Relaxed crystal structures

CuRhO2 (R-3m), relaxed in PBE:
{"group": "R-3m", "cell": {"a": 3.123, "c": 17.115}, "sites": [["Cu", "3a", 0, 0, 0], ["Rh", "3b", 0, 0, 0.5], ["O", "6c", 0, 0, 0.1079]]}

CuCoO2 (R-3m), relaxed in PBE:
{"group": "R-3m", "cell": {"a": 2.871, "c": 16.995}, "sites": [["Cu", "3a", 0, 0, 0], ["Co", "3b", 0, 0, 0.5], ["O", "6c", 0, 0, 0.1095]]}

CsCuO (Cmcm), relaxed in PBE:
{"group": "Cmcm", "cell": {"a": 6.007, "b": 10.715, "c": 5.107}, "sites": [["Cs", "4c", 0, 0.3115, 0.25], ["Cu", "4a", 0, 0, 0], ["O", "4c", 0, 0.8769, 0.25]]}

CsCuO2 (Cmcm), relaxed in PBE:
{"group": "Cmcm", "cell": {"a": 5.46, "b": 12.189, "c": 5.512}, "sites": [["Cs", "4c", 0, 0.3164, 0.25], ["Cu", "4c", 0, 0.0017, 0.25], ["O", "8f", 0, 0.1006, -0.0034]]}

SrCu2O4 (I41/a), relaxed in PBE:
{"group": "I4_1/a", "origin": 2, "cell": {"a": 6.04, "c": 9.557}, "sites": [["Sr", "4b", 0, 0.25, 0.625], ["Cu", "8c", 0, 0, 0], ["O", "16f", 0.261, 0.1048, 0.0783]]}

CaCu2O4 (I41/a), no spin, relaxed in PBE:
{"group": "I4_1/a", "origin": 2, "cell": {"a": 5.794, "c": 9.487}, "sites": [["Ca", "4b", 0, 0.25, 0.625], ["Cu", "8c", 0, 0, 0], ["O", "16f", 0.275, 0.1046, 0.0759]]}

CuReO4 (I-4), relaxed in PBE:
{"group": "I-4", "cell": {"a": 6.031, "c": 8.594}, "sites": [["Re", "2a", 0, 0, 0], ["Cu", "2c", 0, 0.5, 0.25], ["O", "8g", 0.0326, 0.2352, 0.1178]]}
